Relaxed structures from a DFT study of a Si dangling bond (backed by two Si and one O) near the interface of HfO2/SiO2 on Si(001) (model 2)

They can include metastable forms and reference structures, such as a clean host or a free molecule. Learned potentials proposed many of the starting structures, and made any amorphous part.

A reaction's end (H5Hf33O130Si122, charge +1), relaxed in r2SCAN:
290
Lattice="10.8885 0 0 0 10.8885 0 -0.2638 -0.329 39.0348" pbc="T T T"
O 7.952 7.988 0.185
O 2.741 8.072 0.242
O 2.664 2.577 0.341
Si 9.023 9.18 0.535
Si 7.354 1.63 0.613
Si 1.653 6.893 0.565
Si 1.57 1.426 0.714
Si 8.971 3.443 0.694
Si 6.837 6.883 0.655
Si 3.845 9.194 0.712
Si 3.745 3.716 0.775
Si 10.778 8.024 1.708
Si 5.463 2.526 1.831
Si 10.767 2.538 1.935
Si 8.025 5.24 1.886
Si 2.617 5.316 2.046
Si 2.671 10.731 2.016
Si 8.093 10.763 2.021
Si 5.367 8.038 2.058
Si 9.461 6.642 3.175
Si 1.217 9.341 3.237
Si 4.09 1.209 3.289
Si 1.203 3.947 3.319
Si 6.692 3.921 3.3
Si 9.516 1.155 3.368
Si 4.02 6.636 3.38
Si 6.696 9.439 3.376
Si 2.66 2.58 4.61
Si 8.094 2.558 4.64
Si 2.6 8.014 4.639
Si 8.111 8.007 4.604
Si 5.363 5.257 4.705
Si 10.758 5.318 4.657
Si 10.841 10.682 4.703
Si 5.345 10.759 4.741
Si 1.325 1.2 6
Si 6.739 1.228 6.042
Si 3.984 3.918 6.045
Si 9.424 3.933 6.019
Si 6.745 6.649 5.998
Si 1.261 6.653 6.012
Si 9.445 9.344 6.032
Si 3.957 9.366 6.031
Si 10.825 2.562 7.343
Si 5.377 2.579 7.399
Si 2.623 5.301 7.38
Si 8.074 5.292 7.384
Si 5.35 7.995 7.355
Si 10.805 7.995 7.392
Si 2.634 10.735 7.404
Si 8.082 10.727 7.378
Si 4.019 1.203 8.734
Si 9.454 1.212 8.718
Si 1.272 3.931 8.73
Si 9.437 6.642 8.743
Si 6.714 9.349 8.72
Si 6.725 3.953 8.772
Si 3.991 6.652 8.754
Si 1.264 9.365 8.755
Si 2.666 2.583 10.067
Si 8.138 2.601 10.103
Si 5.349 5.301 10.13
Si 10.78 5.277 10.094
Si 2.638 8.026 10.13
Si 8.066 7.99 10.098
Si 5.367 10.711 10.074
Si 10.756 10.703 10.089
Si 1.265 1.202 11.341
Si 6.755 1.199 11.376
Si 1.238 6.636 11.449
Si 4.012 3.916 11.484
Si 9.469 3.965 11.54
Si 6.723 6.651 11.498
Si 9.391 9.348 11.49
Si 4.027 9.389 11.486
Si 2.617 -0.071 12.731
Si 5.44 2.513 12.769
Si 0.042 2.56 12.777
Si 2.6 5.288 12.799
Si 8.004 10.727 12.824
Si 8.045 5.301 12.922
Si 10.708 7.939 12.852
Si 5.407 8.048 12.868
Si 1.358 9.326 14.039
Si 3.971 1.271 14.11
Si 9.433 1.29 14.059
Si 4.007 6.632 14.114
Si 1.369 3.865 14.242
Si 6.716 3.834 14.253
Si 6.638 9.491 14.334
Si 9.335 6.682 14.376
Si 10.502 10.409 15.025
Si 4.955 4.91 15.348
Si 10.544 4.934 15.404
Si 2.831 8.153 15.427
Si 3.383 3.131 15.453
Si 8.342 2.696 15.59
Si 4.866 10.564 15.572
Si 8.233 8.436 15.697
O 9.424 3.864 15.929
O 3.862 9.313 15.935
O 9.527 9.476 15.905
O 0.47 5.335 16.728
O 2.042 7.5 16.674
H 5.263 5.264 16.762
O 5.045 0.428 17.008
O 8.043 1.885 16.957
O 3.782 2.726 17.017
O 7.585 8.346 17.196
H 0.535 0.769 17.551
Si 1.175 6.478 17.574
H 0.545 0.075 17.824
Si 4.639 1.705 17.947
O -0.019 7.327 18.24
Si 7.599 1.469 18.477
O 7.542 10.722 18.514
O 6.081 2.095 18.615
O 2.151 5.648 18.56
Si 7.578 9.112 18.648
O 3.872 7.478 19.097
O 3.582 1.51 19.18
O 8.916 8.655 19.425
O 4.204 10.001 19.428
O 6.327 8.519 19.512
O 8.654 2.038 19.56
Si 3.081 6.214 19.747
Si 10.334 7.898 19.652
Si 4.755 8.566 19.909
Si 3.635 0.346 20.28
O 4.21 5.208 20.267
O 0.592 8.773 20.303
O 10.461 3.829 20.578
O 9.937 6.603 20.605
Si 9.652 2.422 20.834
O 6.811 5.795 20.821
O 2.024 6.576 20.945
O 2.219 -0.112 20.963
O 10.734 1.172 21.014
Si 5.429 5.133 21.332
O 4.574 0.706 21.527
O 4.258 8.393 21.456
O 5.554 3.578 21.709
O 6.976 10.465 21.714
Hf 8.27 6.692 21.794
Hf 1.949 8.521 21.773
Si 1.012 0.557 21.947
Hf 0.263 5.247 21.867
O 8.766 2.471 22.197
O 9.121 8.64 22.229
Si 5.704 0.228 22.538
O 6.841 7.978 22.686
Si 7.731 9.377 22.67
O 0.665 10.028 22.708
O 5.087 5.792 22.829
O 9.241 5.437 22.891
O 1.68 1.583 22.951
O 0.576 7.378 23.003
O 0.026 3.685 23.059
O 2.047 5.039 23.153
O 6.122 1.498 23.466
O 2.931 8.215 23.567
Hf 5.424 3.502 23.651
Hf 4.935 7.73 23.67
O 5.418 9.999 23.712
Hf 9.144 3.34 23.951
O 8.202 10.109 24.034
Hf 1.646 3.202 24.147
Hf 10.365 8.892 24.081
O 3.695 2.771 24.327
O 7.219 3.995 24.286
Hf 1.961 6.58 24.507
O 8.946 7.75 25.009
Hf 6.722 0.371 25.238
O -0.101 2.424 25.23
O 3.824 6.543 25.2
O 8.289 1.864 25.282
O 6.159 7.5 25.322
O 0.643 5.233 25.356
O 0.109 10.277 25.445
O 0.658 7.843 25.647
O 5.225 4.335 25.871
O 9.108 4.484 25.939
O 5.849 1.925 26.14
Hf 9.969 6.347 26.142
O 2.077 3.371 26.162
Hf 9.827 0.841 26.302
Hf 3.925 2.669 26.442
Hf 7.186 3.585 26.41
Hf 7.476 8.542 26.52
O 5.743 10.008 26.461
O 8.242 10.461 26.536
Hf 5.168 6.245 26.776
Hf 0.247 3.718 27.045
O 3.315 0.873 27.196
Hf 1.242 9.462 27.193
O 3.111 8.704 27.298
O 6.859 5.219 27.541
O 8.948 7.526 27.517
O 9.738 2.338 27.695
O 0.059 0.058 27.906
O -0.141 5.567 27.879
O 6.219 7.743 27.89
O 3.817 6.086 28.25
Hf 4.529 10.048 28.154
O 7.246 2.776 28.308
O 3.869 3.362 28.347
O 1.129 2.689 28.529
O 0.756 8.058 28.517
O 6.471 10.049 29.11
Hf 2.837 1.702 29.158
O 2.361 10.218 29.179
Hf 9.928 7.118 29.319
Hf 2.731 7.594 29.25
O 4.646 0.81 29.375
Hf 10.483 1.376 29.458
Hf 7.175 4.468 29.535
O 8.611 0.708 29.614
Hf 6.616 1.245 29.567
O 8.888 5.418 29.748
O 4.415 8.554 29.685
Hf 4.109 4.642 30.011
O 5.904 5.966 30.004
Hf 6.364 8.057 29.954
O 8.509 8.359 30.119
O 5.675 3.143 30.274
O 1.426 1.226 30.522
O 2.695 5.939 30.514
O 2.909 3.149 30.827
O 10.49 10.404 30.792
O 10.467 2.837 31.046
O -0.16 6.435 31.02
O 1.866 8.195 31.054
Hf 1.621 10.165 31.184
Hf 8.512 10.269 31.235
O 7.852 3.796 31.385
O 7.036 1.082 31.504
Hf 9.7 4.708 31.582
O 6.744 9.204 31.689
Hf 1.363 2.692 32.031
O 3.373 10.404 32.046
O 4.932 4.674 32.15
Hf 1.565 6.512 32.248
Hf 6.162 2.83 32.33
O 0.812 4.567 32.488
O 5.432 7.363 32.537
O 1.105 0.699 32.916
O 4.745 1.561 32.939
Si 4.761 5.971 33.137
Si 6.177 8.696 33.13
O 8.857 10.316 33.209
Si 4.188 0.102 33.3
O 9.011 5.39 33.288
O 3.204 6.254 33.352
O 0.593 7.607 33.581
O 5.252 9.85 33.777
O 6.613 3.323 34.181
O 7.404 8.402 34.156
Si 1.655 0.892 34.425
O 1.586 2.592 34.377
O 5.63 5.759 34.475
O 3.138 0.312 34.563
Si 8.55 9.514 34.579
Si 9.256 5.15 34.853
O 10.196 3.81 35.001
Si 0.05 7.646 35.084
Si 6.425 4.545 35.194
O 9.914 8.897 35.222
Si 0.809 3.558 35.516
O 10.066 6.357 35.526
O 0.735 0.384 35.641
O 1.65 4.893 35.741
O 7.893 4.996 35.7
O 7.899 10.387 35.804
O 1.349 7.549 36.094
O 5.506 4.253 36.493
Si 1.944 6.167 36.717
O 0.74 2.661 36.862
O 3.561 6.184 36.912
Si 0.222 1.127 36.993
O 9.51 1.091 37.099
Si 8.343 -0.023 37.275
Si 4.693 5.185 37.523
O 7.11 0.668 38.103
O 1.164 5.877 38.132
O 8.988 9.647 38.16
O 0.844 0.449 38.319
H 9.087 3.509 38.347
O 5.759 6.062 38.373
O 3.936 4.121 38.455
H 4.213 9.461 38.543

A reaction's end (H5Hf33O130Si122, charge +1), relaxed in HSE06:
290
Lattice="10.8885 0 0 0 10.8885 0 -0.2638 -0.329 39.0348" pbc="T T T"
O 7.952 7.978 0.215
O 2.725 8.072 0.284
O 2.665 2.576 0.375
Si 7.353 1.626 0.648
Si 1.642 6.894 0.606
Si 9.016 9.172 0.565
Si 1.574 1.423 0.737
Si 8.963 3.436 0.736
Si 6.834 6.878 0.68
Si 3.835 9.19 0.744
Si 3.746 3.711 0.807
Si 10.767 8.02 1.742
Si 5.46 2.519 1.86
Si 8.018 5.237 1.916
Si 10.766 2.528 1.959
Si 2.664 10.727 2.043
Si 8.086 10.755 2.046
Si 2.612 5.311 2.073
Si 5.36 8.031 2.079
Si 9.453 6.636 3.201
Si 4.086 1.203 3.311
Si 1.198 3.939 3.34
Si 6.686 3.915 3.323
Si 1.208 9.337 3.261
Si 9.513 1.146 3.386
Si 4.015 6.629 3.401
Si 6.688 9.432 3.397
Si 2.655 2.573 4.627
Si 8.103 8.001 4.622
Si 8.09 2.55 4.652
Si 5.354 5.249 4.723
Si 10.752 5.31 4.675
Si 2.594 8.007 4.654
Si 10.832 10.674 4.722
Si 5.337 10.751 4.759
Si 1.317 1.19 6.008
Si 9.417 3.923 6.03
Si 1.255 6.646 6.025
Si 6.737 6.642 6.009
Si 9.435 9.338 6.048
Si 3.949 9.358 6.043
Si 6.734 1.221 6.053
Si 3.976 3.91 6.059
Si 10.817 2.551 7.346
Si 5.37 2.57 7.405
Si 2.615 5.292 7.39
Si 8.066 5.285 7.388
Si 5.342 7.985 7.361
Si 10.799 7.989 7.399
Si 2.623 10.726 7.409
Si 8.071 10.721 7.391
Si 4.01 1.191 8.731
Si 9.447 1.207 8.724
Si 1.262 3.916 8.73
Si 9.43 6.633 8.742
Si 6.701 9.339 8.726
Si 6.718 3.945 8.773
Si 3.983 6.646 8.758
Si 1.256 9.358 8.761
Si 2.657 2.568 10.059
Si 8.128 2.598 10.103
Si 5.34 5.29 10.128
Si 10.775 5.267 10.085
Si 2.627 8.014 10.13
Si 8.064 7.983 10.093
Si 5.347 10.7 10.072
Si 10.744 10.694 10.091
Si 1.262 1.19 11.336
Si 6.75 1.178 11.355
Si 1.221 6.625 11.438
Si 3.996 3.904 11.472
Si 9.461 3.966 11.535
Si 6.718 6.644 11.485
Si 9.386 9.333 11.489
Si 4.004 9.381 11.489
Si 5.42 2.483 12.731
Si 2.569 10.777 12.743
Si 0.035 2.56 12.756
Si 2.587 5.281 12.781
Si 10.728 7.938 12.838
Si 5.401 8.037 12.847
Si 8.006 10.734 12.801
Si 8.052 5.319 12.922
Si 9.513 1.183 14.012
Si 3.949 1.251 14.073
Si 3.988 6.638 14.084
Si 1.254 9.344 14.07
Si 6.673 3.84 14.194
Si 1.351 3.865 14.227
Si 6.638 9.48 14.295
Si 9.347 6.713 14.375
Si 4.925 4.905 15.313
Si 8.391 2.703 15.37
Si 3.369 3.117 15.399
Si 10.525 4.936 15.402
Si 2.789 8.168 15.373
Si 10.659 10.56 15.379
Si 4.853 10.539 15.521
Si 8.262 8.504 15.683
O 9.393 3.846 15.921
O 3.842 9.307 15.906
O 9.431 9.628 16.004
H 0.402 0.338 16.553
H 8.552 0.785 16.616
O 2.045 7.448 16.622
H 5.255 5.237 16.727
O 0.424 5.31 16.75
O 8.183 1.647 16.879
O 5.088 0.411 16.959
O 3.789 2.702 16.963
O 7.558 8.348 17.17
Si 1.18 6.458 17.545
Si 4.664 1.694 17.866
O 0.013 7.328 18.232
Si 7.604 1.421 18.541
O 6.151 2.131 18.469
O 2.155 5.623 18.534
O 7.558 10.695 18.542
Si 7.571 9.06 18.631
O 3.677 1.514 19.149
O 3.872 7.45 19.061
O 8.904 8.605 19.413
O 4.179 9.981 19.376
O 8.673 2.048 19.54
O 6.31 8.513 19.496
Si 10.346 7.884 19.634
Si 3.081 6.192 19.717
Si 4.731 8.552 19.867
Si 3.651 0.336 20.235
O 4.213 5.201 20.256
O 0.58 8.771 20.304
O 10.477 3.825 20.561
O 9.949 6.596 20.593
Si 9.68 2.43 20.841
O 6.814 5.784 20.813
O 2.226 -0.087 20.915
O 2.023 6.562 20.912
O 10.742 1.171 21.008
Si 5.431 5.125 21.32
O 4.226 8.392 21.409
O 4.596 0.667 21.483
O 5.557 3.571 21.695
Hf 1.959 8.505 21.745
O 6.988 10.456 21.723
Hf 8.276 6.688 21.77
Si 1.034 0.555 21.924
Hf 0.271 5.247 21.86
O 8.77 2.472 22.177
O 9.111 8.64 22.245
Si 5.697 0.201 22.527
O 6.834 7.955 22.666
Si 7.711 9.356 22.686
O 0.697 10.025 22.688
O 5.09 5.775 22.817
O 1.693 1.581 22.931
O 9.248 5.436 22.863
O 0.026 3.675 23.043
O 0.587 7.367 22.986
O 2.038 5.033 23.145
O 6.091 1.474 23.455
O 2.936 8.184 23.535
Hf 5.429 3.501 23.638
Hf 4.938 7.72 23.669
O 5.399 9.966 23.681
Hf 9.149 3.34 23.945
Hf 1.64 3.192 24.136
Hf 10.387 8.878 24.063
O 8.144 10.07 24.066
O 3.695 2.801 24.327
O 7.222 3.981 24.272
Hf 1.971 6.573 24.497
O 8.965 7.742 24.99
Hf 6.719 0.39 25.237
O -0.104 2.422 25.217
O 3.831 6.557 25.201
O 8.294 1.863 25.272
O 6.161 7.511 25.311
O 0.652 5.229 25.356
O 0.092 10.259 25.44
O 0.663 7.831 25.619
O 5.237 4.37 25.861
O 9.107 4.486 25.91
O 5.845 1.967 26.102
Hf 9.982 6.346 26.136
O 2.07 3.356 26.151
Hf 9.832 0.839 26.304
Hf 3.94 2.738 26.434
Hf 7.19 3.601 26.403
Hf 7.511 8.558 26.476
O 5.742 10.042 26.455
O 8.242 10.482 26.539
Hf 5.18 6.282 26.788
Hf 0.245 3.712 27.038
O 3.116 8.781 27.243
Hf 1.224 9.433 27.201
O 3.364 0.968 27.269
O 6.858 5.226 27.54
O 8.976 7.547 27.494
O 9.752 2.332 27.691
O 0.081 0.066 27.899
O -0.176 5.542 27.867
O 6.277 7.766 27.859
Hf 4.511 10.111 28.147
O 7.235 2.787 28.302
O 3.892 3.488 28.337
O 3.838 6.19 28.272
O 1.133 2.717 28.538
O 0.755 7.997 28.485
O 6.479 10.108 29.087
Hf 2.91 1.88 29.189
O 2.324 10.033 29.203
Hf 9.931 7.109 29.317
Hf 2.731 7.709 29.293
O 4.623 0.826 29.439
Hf 10.523 1.38 29.466
Hf 7.181 4.48 29.534
Hf 6.618 1.264 29.586
O 8.626 0.762 29.657
O 4.469 8.607 29.658
O 8.888 5.428 29.764
Hf 6.414 8.12 29.902
Hf 4.143 4.773 30.032
O 5.948 6.019 30
O 8.552 8.412 30.092
O 5.667 3.188 30.275
O 1.515 1.244 30.502
O 2.729 6.037 30.544
O 2.912 3.263 30.822
O 10.51 10.482 30.815
O -0.155 6.424 31.02
O 10.507 2.838 31.052
O 1.818 8.222 31.105
Hf 1.637 10.191 31.207
Hf 8.533 10.311 31.267
O 7.86 3.788 31.373
O 7.021 1.097 31.521
Hf 9.708 4.704 31.591
O 6.787 9.184 31.69
Hf 1.392 2.72 32.037
O 4.962 4.746 32.148
O 3.38 10.387 32.083
Hf 6.152 2.866 32.331
Hf 1.557 6.524 32.276
O 0.81 4.574 32.497
O 5.382 7.426 32.623
O 1.145 0.746 32.927
O 4.694 1.617 32.886
Si 6.188 8.74 33.144
Si 4.754 6.009 33.177
O 8.865 10.337 33.237
Si 4.199 0.147 33.299
O 9.015 5.359 33.301
O 3.189 6.234 33.379
O 0.582 7.59 33.617
O 5.317 9.949 33.762
O 6.57 3.323 34.193
O 7.405 8.433 34.174
Si 1.682 0.928 34.445
O 1.597 2.621 34.402
O 5.624 5.763 34.503
O 3.17 0.359 34.576
Si 8.554 9.532 34.607
Si 9.249 5.139 34.87
O 10.2 3.813 35.028
Si 0.035 7.639 35.115
Si 6.405 4.54 35.216
O 9.914 8.901 35.237
Si 0.809 3.566 35.548
O 10.033 6.361 35.542
O 0.765 0.4 35.65
O 7.884 4.969 35.705
O 1.636 4.902 35.785
O 7.908 10.395 35.835
O 1.327 7.542 36.129
O 5.49 4.257 36.515
Si 1.93 6.17 36.764
O 0.741 2.659 36.882
Si 0.24 1.122 37.011
O 3.546 6.18 36.956
O 9.531 1.072 37.118
Si 8.352 -0.025 37.309
Si 4.687 5.184 37.557
O 7.126 0.677 38.134
O 1.148 5.885 38.172
O 8.983 9.641 38.193
O 0.865 0.451 38.334
H 9.072 3.496 38.387
O 5.758 6.058 38.397
O 3.948 4.114 38.491
H 4.195 9.453 38.569

A reaction's end (H5Hf33O130Si122, charge +1), relaxed in HSE06:
290
Lattice="10.8885 0 0 0 10.8885 0 -0.2638 -0.329 39.0348" pbc="T T T"
O 7.962 7.975 0.222
O 2.737 8.071 0.293
O 2.677 2.574 0.381
Si 1.653 6.892 0.609
Si 9.026 9.17 0.568
Si 1.584 1.422 0.738
Si 7.364 1.623 0.651
Si 8.975 3.433 0.737
Si 6.842 6.876 0.68
Si 3.847 9.189 0.747
Si 3.756 3.711 0.812
Si 10.778 8.019 1.745
Si 5.473 2.518 1.863
Si 8.028 5.234 1.916
Si 10.777 2.527 1.962
Si 2.676 10.727 2.045
Si 2.623 5.31 2.078
Si 5.372 8.03 2.083
Si 8.098 10.753 2.051
Si 9.464 6.633 3.202
Si 4.098 1.202 3.314
Si 1.209 3.938 3.344
Si 6.699 3.914 3.326
Si 1.221 9.337 3.263
Si 9.526 1.145 3.39
Si 4.027 6.628 3.406
Si 6.7 9.43 3.401
Si 2.668 2.572 4.629
Si 8.115 7.998 4.624
Si 8.103 2.55 4.656
Si 5.368 5.248 4.727
Si 10.763 5.309 4.676
Si 2.606 8.008 4.657
Si 10.847 10.674 4.726
Si 5.35 10.75 4.762
Si 1.332 1.192 6.013
Si 9.43 3.923 6.034
Si 1.267 6.645 6.026
Si 6.75 6.641 6.014
Si 9.45 9.335 6.047
Si 3.962 9.358 6.047
Si 6.746 1.22 6.055
Si 3.99 3.909 6.062
Si 5.384 2.569 7.409
Si 10.833 2.553 7.352
Si 2.628 5.293 7.389
Si 8.08 5.283 7.394
Si 5.355 7.985 7.365
Si 10.811 7.986 7.402
Si 2.638 10.727 7.414
Si 8.088 10.719 7.387
Si 4.025 1.193 8.739
Si 9.46 1.204 8.722
Si 1.279 3.921 8.736
Si 9.442 6.633 8.749
Si 6.72 9.339 8.725
Si 6.732 3.942 8.778
Si 3.996 6.643 8.759
Si 1.27 9.355 8.761
Si 2.674 2.575 10.069
Si 8.147 2.592 10.104
Si 5.354 5.29 10.13
Si 10.787 5.266 10.093
Si 2.643 8.016 10.131
Si 8.071 7.981 10.1
Si 5.372 10.701 10.072
Si 10.76 10.694 10.089
Si 1.27 1.193 11.334
Si 6.761 1.188 11.367
Si 1.243 6.625 11.443
Si 4.019 3.906 11.484
Si 9.477 3.955 11.537
Si 6.728 6.64 11.492
Si 9.396 9.341 11.487
Si 4.033 9.377 11.481
Si 2.622 -0.083 12.717
Si 5.451 2.501 12.759
Si 0.051 2.55 12.77
Si 2.605 5.277 12.79
Si 10.716 7.928 12.838
Si 8.008 10.722 12.815
Si 8.051 5.291 12.911
Si 5.412 8.035 12.859
Si 9.434 1.285 14.043
Si 1.367 9.31 14.018
Si 3.98 1.258 14.09
Si 4.011 6.62 14.101
Si 6.728 3.823 14.238
Si 1.379 3.854 14.232
Si 6.643 9.477 14.316
Si 9.341 6.673 14.356
Si 10.505 10.395 14.999
Si 4.961 4.893 15.324
Si 3.393 3.114 15.429
Si 10.552 4.93 15.386
Si 2.836 8.143 15.412
Si 4.872 10.55 15.548
Si 8.356 2.693 15.578
Si 8.241 8.424 15.676
O 9.434 3.862 15.909
O 3.864 9.306 15.908
O 9.536 9.462 15.874
H 5.268 5.247 16.737
O 0.476 5.341 16.706
O 2.043 7.5 16.66
O 8.069 1.884 16.947
O 5.057 0.414 16.981
O 3.793 2.706 16.99
H 0.411 0.81 17.173
O 7.599 8.344 17.176
H 0.68 0.132 17.352
Si 1.182 6.474 17.558
Si 4.651 1.688 17.919
O -0.008 7.317 18.233
Si 7.615 1.461 18.461
O 2.156 5.637 18.538
O 7.569 10.715 18.495
O 6.094 2.077 18.584
Si 7.584 9.106 18.628
O 3.893 7.441 19.068
O 3.598 1.491 19.152
O 8.908 8.627 19.415
O 4.164 9.972 19.389
O 6.318 8.533 19.479
O 8.662 2.027 19.55
Si 10.335 7.886 19.639
Si 3.087 6.195 19.728
Si 4.745 8.552 19.874
Si 3.633 0.325 20.25
O 4.203 5.186 20.262
O 0.583 8.764 20.295
O 10.466 3.812 20.57
O 9.939 6.595 20.593
Si 9.657 2.409 20.826
O 6.801 5.787 20.809
O 2.219 -0.114 20.945
O 2.026 6.567 20.916
O 10.741 1.163 21.006
Si 5.425 5.118 21.321
O 4.241 8.384 21.417
O 4.587 0.668 21.487
O 5.558 3.567 21.7
O 6.982 10.449 21.725
Hf 8.266 6.683 21.77
Hf 1.953 8.506 21.751
Si 1.018 0.547 21.935
Hf 0.257 5.232 21.856
O 8.773 2.455 22.186
O 9.104 8.632 22.246
Si 5.694 0.201 22.525
O 6.829 7.951 22.67
Si 7.706 9.351 22.686
O 0.677 10.017 22.696
O 5.085 5.769 22.819
O 1.68 1.571 22.942
O 9.237 5.427 22.859
O 0.581 7.365 22.988
O 0.019 3.675 23.055
O 2.031 5.026 23.144
O 6.089 1.473 23.457
O 2.931 8.182 23.536
Hf 5.426 3.497 23.64
Hf 4.932 7.716 23.665
O 5.397 9.968 23.685
Hf 9.139 3.325 23.941
Hf 1.634 3.186 24.139
Hf 10.377 8.87 24.064
O 8.143 10.061 24.069
O 3.69 2.796 24.328
O 7.217 3.978 24.278
Hf 1.964 6.565 24.494
O 8.957 7.729 24.993
Hf 6.711 0.381 25.236
O -0.11 2.412 25.222
O 3.823 6.551 25.201
O 8.287 1.855 25.277
O 6.154 7.505 25.311
O 0.65 5.222 25.361
O 0.085 10.25 25.444
O 0.657 7.823 25.622
O 5.231 4.363 25.864
O 9.105 4.476 25.919
O 5.84 1.959 26.106
Hf 9.977 6.336 26.138
O 2.064 3.346 26.155
Hf 9.826 0.831 26.306
Hf 3.936 2.732 26.433
Hf 7.186 3.594 26.405
Hf 7.508 8.549 26.474
O 5.736 10.035 26.458
O 8.236 10.472 26.541
Hf 5.174 6.276 26.785
Hf 0.238 3.704 27.039
O 3.11 8.776 27.246
Hf 1.216 9.422 27.196
O 3.36 0.962 27.272
O 6.851 5.218 27.543
O 8.972 7.54 27.497
O 9.748 2.322 27.695
O 0.077 0.055 27.901
O -0.18 5.535 27.872
O 6.274 7.758 27.859
Hf 4.506 10.106 28.148
O 7.232 2.78 28.306
O 3.889 3.483 28.338
O 3.835 6.185 28.275
O 1.128 2.709 28.54
O 0.753 7.99 28.488
O 6.476 10.102 29.09
Hf 2.907 1.875 29.188
O 2.323 10.025 29.209
Hf 9.93 7.101 29.316
Hf 2.728 7.705 29.294
O 4.62 0.82 29.443
Hf 10.522 1.371 29.465
Hf 7.177 4.474 29.534
Hf 6.615 1.257 29.588
O 8.624 0.754 29.662
O 4.467 8.601 29.66
O 8.884 5.421 29.768
Hf 6.412 8.115 29.899
Hf 4.14 4.769 30.03
O 5.945 6.013 30.004
O 8.551 8.407 30.094
O 5.664 3.183 30.277
O 1.514 1.238 30.504
O 2.728 6.033 30.548
O 2.909 3.26 30.822
O 10.509 10.474 30.82
O -0.157 6.416 31.022
O 10.505 2.833 31.052
O 1.815 8.215 31.108
Hf 1.638 10.184 31.206
Hf 8.532 10.301 31.265
O 7.857 3.782 31.377
O 7.016 1.092 31.524
Hf 9.705 4.696 31.592
O 6.786 9.173 31.693
Hf 1.391 2.714 32.036
O 3.378 10.378 32.09
O 4.959 4.74 32.153
Hf 6.149 2.86 32.331
Hf 1.555 6.516 32.275
O 0.807 4.567 32.502
O 5.375 7.421 32.635
O 1.145 0.745 32.931
O 4.689 1.613 32.89
Si 6.185 8.734 33.148
Si 4.749 6.001 33.182
O 8.864 10.33 33.239
Si 4.198 0.142 33.302
O 9.016 5.352 33.306
O 3.184 6.223 33.386
O 0.581 7.583 33.621
O 5.318 9.946 33.766
O 6.57 3.315 34.197
O 7.402 8.428 34.18
Si 1.684 0.925 34.447
O 1.6 2.617 34.409
O 5.619 5.754 34.51
O 3.17 0.352 34.582
Si 8.554 9.525 34.607
Si 9.25 5.133 34.874
O 10.201 3.807 35.037
Si 0.034 7.633 35.117
Si 6.407 4.533 35.216
O 9.912 8.894 35.242
O 10.034 6.354 35.549
Si 0.812 3.561 35.552
O 0.767 0.396 35.654
O 7.884 4.963 35.708
O 1.64 4.896 35.792
O 7.913 10.392 35.839
O 1.327 7.538 36.133
O 5.496 4.252 36.522
Si 1.934 6.167 36.764
O 0.746 2.656 36.89
Si 0.245 1.119 37.014
O 3.551 6.179 36.96
O 9.537 1.07 37.128
Si 8.358 -0.029 37.31
Si 4.693 5.184 37.557
O 7.133 0.671 38.14
O 1.157 5.883 38.178
O 8.99 9.639 38.197
O 0.873 0.449 38.339
H 9.084 3.494 38.389
O 5.764 6.059 38.399
O 3.956 4.118 38.499
H 4.208 9.45 38.571
